Relaxed structures: Fm-3m HoS(100) on Cmc21 SrBi2Ta2O9(100)

2 cells of HoS(100) on 1 of SrBi2Ta2O9(100), with [010] along [001]; the film is strained by +1.4% and +1.1% in the plane and −0.1% along its normal. The learned potential PET-MAD placed the film on the substrate, for up to three pairs of terminations. DFT then relaxed up to 6 Å on each side of the interface, with the rest of the substrate held and the rest of the film rigid, and the same atoms of each slab alone.

The strained slab of Fm-3m HoS(100) alone (10 Ho and 10 S atoms), relaxed in r2SCAN+rVV10:
20
Lattice="5.518 0 0 0 5.5331 0 0 0 25.6" pbc="T T F"
S 2.619 1.379 7.196
S 5.378 4.146 7.196
Ho 5.378 1.379 7.557
Ho 2.619 4.146 7.557
Ho 2.62 1.379 10.025
Ho 5.379 4.146 10.025
S 5.379 1.379 10.149
S 2.62 4.146 10.149
S 2.621 1.379 12.8
Ho 5.38 1.379 12.8
Ho 2.621 4.146 12.8
S 5.38 4.146 12.8
S 5.378 1.38 15.515
S 2.619 4.147 15.515
Ho 2.619 1.379 15.58
Ho 5.378 4.146 15.58
Ho 5.377 1.38 18.142
Ho 2.618 4.147 18.142
S 2.618 1.381 18.44
S 5.377 4.147 18.44
